Relaxed structures: Pnma Tl2BeF4(100) on Cmcm Ta3N5(110)

1 cell of Tl2BeF4(100) on 1 of Ta3N5(110), with [010] along [1-10]; the film is strained by +0.8% and −4.5% in the plane and +2.0% along its normal. The learned potential PET-MAD placed the film on the substrate, for up to three pairs of terminations. DFT then relaxed up to 6 Å on each side of the interface, with the rest of the substrate held and the rest of the film rigid, and the same atoms of each slab alone.

The interface (10 Be, 40 F, 70 N, 42 Ta and 20 Tl atoms), relaxed in r2SCAN+rVV10:
182
Lattice="5.4743 0 0 0 10.272 0 0 0 60.48" pbc="T T F"
N 0.017 5.902 7.769
N 0.022 9.509 7.771
N 0.725 2.568 8.072
Ta 0.86 7.705 8.305
Ta 1.366 0.642 8.49
Ta 1.364 4.5 8.49
N 2.422 6.398 8.612
N 2.427 9.009 8.608
N 3.302 1.212 8.972
N 3.303 3.927 8.967
Ta 4.069 5.758 9.248
Ta 4.071 9.65 9.25
Ta 4.644 2.568 9.525
N 5.16 7.705 9.796
N 0.367 0.751 10.058
N 0.366 4.384 10.057
N 3.914 5.898 11.363
N 3.913 9.512 11.363
N 4.569 2.568 11.619
Ta 4.955 7.702 11.822
Ta 0.092 0.607 12.05
Ta 0.092 4.526 12.05
N 0.919 6.36 12.403
N 0.922 9.046 12.404
N 1.83 1.224 12.67
N 1.83 3.912 12.67
Ta 2.659 5.753 12.984
Ta 2.659 9.655 12.984
Ta 3.265 2.568 13.214
N 3.649 7.704 13.359
N 4.333 0.757 13.617
N 4.333 4.379 13.617
N 2.53 5.893 15.006
N 2.53 9.515 15.006
N 3.214 2.568 15.265
Ta 3.597 7.704 15.41
Ta 4.203 0.617 15.639
Ta 4.203 4.519 15.639
N 5.033 6.36 15.953
N 5.033 9.048 15.953
N 0.459 1.224 16.294
N 0.459 3.912 16.294
Ta 1.289 5.753 16.608
Ta 1.289 9.655 16.608
Ta 1.895 2.568 16.837
N 2.278 7.704 16.982
N 2.962 0.757 17.241
N 2.962 4.379 17.241
N 1.159 5.893 18.63
N 1.159 9.515 18.63
N 1.843 2.568 18.888
Ta 2.226 7.704 19.033
Ta 2.832 0.617 19.263
Ta 2.832 4.519 19.263
N 3.662 6.36 19.577
N 3.662 9.048 19.577
N 4.563 1.224 19.917
N 4.563 3.912 19.917
Ta 5.392 5.753 20.231
Ta 5.392 9.655 20.231
Ta 0.524 2.568 20.46
N 0.907 7.704 20.605
N 1.591 0.757 20.864
N 1.591 4.379 20.864
N 5.263 5.893 22.253
N 5.263 9.515 22.253
N 0.472 2.568 22.512
Ta 0.856 7.704 22.657
Ta 1.462 0.617 22.886
Ta 1.462 4.519 22.886
N 2.291 6.36 23.2
N 2.291 9.048 23.2
N 3.192 1.224 23.541
N 3.192 3.912 23.541
Ta 4.021 5.753 23.855
Ta 4.021 9.655 23.855
Ta 4.627 2.568 24.084
N 5.011 7.704 24.229
N 0.221 0.757 24.488
N 0.221 4.379 24.488
N 3.892 5.893 25.876
N 3.892 9.515 25.876
N 4.576 2.568 26.135
Ta 4.959 7.704 26.28
Ta 0.091 0.617 26.509
Ta 0.091 4.519 26.509
N 0.922 6.359 26.818
N 0.919 9.049 26.803
N 1.82 1.225 27.141
N 1.825 3.915 27.141
Ta 2.65 9.669 27.445
Ta 2.654 5.747 27.476
Ta 3.26 2.581 27.69
N 3.639 7.697 27.865
N 4.312 0.752 28.105
N 4.325 4.385 28.135
N 2.422 5.883 29.505
N 2.462 9.518 29.453
N 3.129 2.578 29.705
Ta 3.575 7.677 29.922
Ta 4.214 0.608 30.144
Ta 4.19 4.539 30.213
N 5.007 6.359 30.464
N 4.963 9.06 30.609
N 0.458 1.25 30.7
N 0.356 3.897 30.974
Ta 1.41 9.671 31.046
Ta 1.372 5.787 31.147
Ta 1.932 2.55 31.235
N 2.161 7.732 31.431
N 2.905 0.754 31.673
N 2.838 4.362 31.736
F 0.617 5.954 33.195
Tl 4.013 8.801 33.176
F 1.06 9.94 33.228
F 1.557 2.275 33.356
Tl 4.38 3.135 33.601
Be 1.626 0.855 34.122
F 3.024 0.634 34.67
F 4.049 5.455 34.746
Be 0.005 5.989 34.658
F 0.014 7.427 35.239
F 0.688 1.052 35.311
F 0.952 5.145 35.564
Tl 2.502 7.321 35.779
Tl 1.974 3.042 36.576
Tl 4.626 9.964 36.696
F 4.888 2.57 37.23
Tl 4.827 5.531 38.025
F 1.128 8.57 38.263
F 1.847 6.137 38.412
F 3.56 7.944 38.381
Be 4.868 2.459 38.763
Be 2.138 7.593 38.9
F 4.875 0.979 39.228
F 0.662 3.119 39.339
F 3.611 3.117 39.34
Tl 2.138 0.638 39.512
F 2.136 7.702 40.449
Tl 4.875 8.675 40.662
Tl 2.137 4.86 40.86
F 4.876 5.831 41.071
Tl 4.877 2.622 42.002
F 3.399 0.141 42.181
F 0.872 0.151 42.18
F 2.142 2.284 42.294
Be 4.874 5.938 42.62
Be 2.138 0.805 42.777
F 4.878 7.417 43.106
F 0.663 5.277 43.214
F 3.609 5.281 43.214
Tl 2.14 7.757 43.393
F 2.139 0.694 44.325
Tl 4.876 9.994 44.533
Tl 2.139 3.538 44.735
F 4.872 2.566 44.945
Tl 4.876 5.773 45.883
F 0.871 8.245 46.054
F 3.399 8.259 46.056
F 2.143 6.115 46.163
Be 4.875 2.458 46.493
Be 2.138 7.593 46.651
F 4.873 0.97 46.954
F 0.659 3.123 47.093
F 3.62 3.128 47.097
Tl 2.141 0.588 47.176
F 2.136 7.708 48.197
Tl 4.873 8.658 48.537
Tl 2.131 4.898 48.687
F 4.867 5.723 49.049
Tl 4.876 2.544 49.622
F 0.897 0.381 49.7
F 3.382 0.382 49.706
Be 2.137 0.857 50.511
F 2.137 2.44 50.513
Be 4.868 5.866 50.604
F 4.876 7.368 50.984
F 0.662 5.153 51.174
F 3.594 5.163 51.173
Tl 2.134 8.081 51.181
F 2.138 0.3 51.919
Tl 2.134 3.767 52.6

The strained slab of Pnma Tl2BeF4(100) alone (10 Be, 40 F and 20 Tl atoms), relaxed in r2SCAN+rVV10:
70
Lattice="5.4743 0 0 0 10.272 0 0 0 33.6" pbc="T T F"
Tl 4.895 8.882 6.95
F 4.862 5.425 7.578
F 0.782 0.13 8.346
F 3.312 10.161 8.329
Tl 4.902 2.926 8.356
F 2.244 2.203 8.546
Be 2.12 0.705 8.91
Be 4.872 5.954 8.988
F 4.879 7.534 9.026
F 0.638 5.454 9.788
F 3.632 5.467 9.8
Tl 2.139 7.638 9.878
F 2.112 0.558 10.467
Tl 4.856 10.001 10.804
Tl 2.138 3.486 10.976
F 4.865 2.536 11.3
Tl 4.871 5.695 12.309
F 0.876 8.231 12.395
F 3.39 8.224 12.398
F 2.13 6.072 12.532
Be 4.867 2.427 12.85
Be 2.131 7.559 13
F 4.867 0.945 13.327
F 0.654 3.085 13.439
F 3.604 3.083 13.439
Tl 2.131 0.604 13.612
F 2.129 7.668 14.548
Tl 4.868 8.641 14.761
Tl 2.129 4.826 14.959
F 4.869 5.797 15.171
Tl 4.87 2.588 16.102
F 0.865 0.117 16.28
F 3.391 0.107 16.281
F 2.135 2.25 16.394
Be 4.867 5.904 16.72
Be 2.13 0.771 16.876
F 4.87 7.383 17.205
F 0.656 5.243 17.314
F 3.601 5.247 17.313
Tl 2.133 7.723 17.493
F 2.132 0.66 18.425
Tl 4.869 9.96 18.633
Tl 2.132 3.504 18.834
F 4.865 2.532 19.044
Tl 4.869 5.739 19.982
F 0.863 8.211 20.154
F 3.391 8.225 20.155
F 2.136 6.081 20.262
Be 4.867 2.424 20.593
Be 2.131 7.559 20.75
F 4.866 0.936 21.053
F 0.652 3.089 21.193
F 3.613 3.094 21.196
Tl 2.133 0.554 21.276
F 2.129 7.673 22.296
Tl 4.866 8.623 22.637
Tl 2.124 4.864 22.787
F 4.859 5.689 23.149
Tl 4.869 2.51 23.721
F 0.89 0.347 23.799
F 3.375 0.347 23.806
Be 2.13 0.823 24.611
F 2.129 2.406 24.612
Be 4.861 5.832 24.703
F 4.869 7.334 25.084
F 0.655 5.119 25.273
F 3.587 5.129 25.272
Tl 2.127 8.047 25.281
F 2.13 0.266 26.018
Tl 2.127 3.733 26.7
